Relaxed crystal structures

LaCu2BS4 (Ama2), relaxed in r2SCAN:
{"group": "Ama2", "cell": {"a": 9.779, "b": 9.937, "c": 5.902}, "sites": [["La", "4a", 0, 0, 0], ["Cu", "8c", 0.1213, 0.2987, 0.9317], ["B", "4b", 0.25, 0.1443, 0.4261], ["S", "4b", 0.25, 0.1193, 0.7478], ["S", "4b", 0.25, 0.9689, 0.2822], ["S", "8c", 0.0935, 0.2391, 0.3031]]}

PbCu2SiS4 (Ama2), relaxed in r2SCAN:
{"group": "Ama2", "cell": {"a": 10.133, "b": 10.316, "c": 6.17}, "sites": [["Pb", "4a", 0, 0, 0], ["Cu", "8c", 0.1237, 0.2864, 0.9187], ["Si", "4b", 0.25, 0.1427, 0.4106], ["S", "4b", 0.25, 0.1166, 0.7515], ["S", "4b", 0.25, 0.9538, 0.2662], ["S", "8c", 0.0843, 0.2445, 0.2777]]}

LaCu2BS4 (I-42m), relaxed in r2SCAN:
{"group": "I-42m", "cell": {"a": 6.076, "c": 7.55}, "sites": [["La", "2a", 0, 0, 0], ["B", "2b", 0, 0, 0.5], ["Cu", "4d", 0, 0.5, 0.25], ["S", "8i", 0.1829, 0.1829, 0.3534]]}

CsLaCu2S4 (Pc), relaxed in r2SCAN:
{"group": "Pc", "cell": {"a": 10.869, "b": 4.14, "c": 8.238, "beta": 91.29}, "sites": [["Cs", "2a", 0.69, 0.9222, 0.99], ["La", "2a", 0.2469, 0.5654, 0.2468], ["Cu", "2a", -0.0128, 0.0739, 0.3073], ["Cu", "2a", -0.0088, 0.4029, 0.0149], ["S", "2a", 0.1464, 0.0055, -0.0086], ["S", "2a", 0.9013, 0.556, 0.2495], ["S", "2a", 0.432, 0.1002, 0.2206], ["S", "2a", 0.4339, 0.3931, 0.0115]]}

BiCu2BS4 (I-42m), relaxed in r2SCAN:
{"group": "I-42m", "cell": {"a": 5.618, "c": 9.174}, "sites": [["Bi", "2a", 0, 0, 0], ["B", "2b", 0, 0, 0.5], ["Cu", "4d", 0, 0.5, 0.25], ["S", "8i", 0.1892, 0.1892, 0.3679]]}

BiCu2BS4 (Ama2), relaxed in PBE:
{"group": "Ama2", "cell": {"a": 9.766, "b": 9.873, "c": 5.961}, "sites": [["Bi", "4a", 0, 0, 0], ["Cu", "8c", 0.1213, 0.3028, 0.9243], ["B", "4b", 0.25, 0.1554, 0.4229], ["S", "4b", 0.25, 0.1244, 0.741], ["S", "4b", 0.25, 0.9804, 0.2732], ["S", "8c", 0.0931, 0.2506, 0.3005]]}

LaBiCu2S4 (P21), relaxed in PBE:
{"group": "P2_1", "cell": {"a": 6.625, "b": 7.352, "c": 6.952, "beta": 95.85}, "sites": [["La", "2a", 0.3036, 0.051, 0.9428], ["Bi", "2a", 0.6558, 0.9075, 0.5305], ["Cu", "2a", 0.0766, 0.6471, 0.7975], ["Cu", "2a", 0.9358, 0.318, 0.7078], ["S", "2a", 0.0828, 0.3799, 0.0199], ["S", "2a", 0.901, 0.6211, 0.4826], ["S", "2a", 0.5962, 0.2718, 0.751], ["S", "2a", 0.415, 0.7181, 0.7581]]}

LaBiCu2S4 (P-1), relaxed in PBE:
{"group": "P-1", "cell": {"a": 6.625, "b": 7.269, "c": 6.922, "alpha": 88.77, "beta": 97.54, "gamma": 89.18}, "sites": [["La", "2i", 0.2981, 0.0558, 0.1948], ["Bi", "2i", 0.6759, 0.5575, 0.2965], ["Cu", "2i", 0.0708, 0.6589, 0.0592], ["Cu", "2i", 0.9176, 0.1627, 0.4512], ["S", "2i", 0.0776, 0.383, 0.2715], ["S", "2i", 0.9047, 0.8833, 0.2291], ["S", "2i", 0.593, 0.2773, -0.0043], ["S", "2i", 0.4211, 0.7742, 0.5066]]}

LaBiCu2S4 (Pc), relaxed in PBE:
{"group": "Pc", "cell": {"a": 6.582, "b": 7.294, "c": 6.945, "beta": 96.74}, "sites": [["La", "2a", 0.304, 0.806, 0.195], ["Bi", "2a", 0.6788, 0.6937, 0.7867], ["Cu", "2a", 0.071, 0.4095, 0.0578], ["Cu", "2a", 0.9207, 0.0897, 0.9519], ["S", "2a", 0.084, 0.1349, 0.2809], ["S", "2a", 0.9095, 0.371, 0.7404], ["S", "2a", 0.5829, 0.0266, -0.0036], ["S", "2a", 0.4118, 0.471, 0.005]]}

LaCu2SbS4 (P21), relaxed in PBE:
{"group": "P2_1", "cell": {"a": 6.471, "b": 7.735, "c": 7.168, "beta": 91.93}, "sites": [["La", "2a", 0.3109, 0.051, 0.9739], ["Sb", "2a", 0.632, 0.8738, 0.5085], ["Cu", "2a", 0.0618, 0.7346, 0.7248], ["Cu", "2a", 0.9397, 0.265, 0.7569], ["S", "2a", 0.0802, 0.369, 0.0282], ["S", "2a", 0.8858, 0.632, 0.4693], ["S", "2a", 0.5907, 0.2735, 0.7615], ["S", "2a", 0.4145, 0.7395, 0.7534]]}
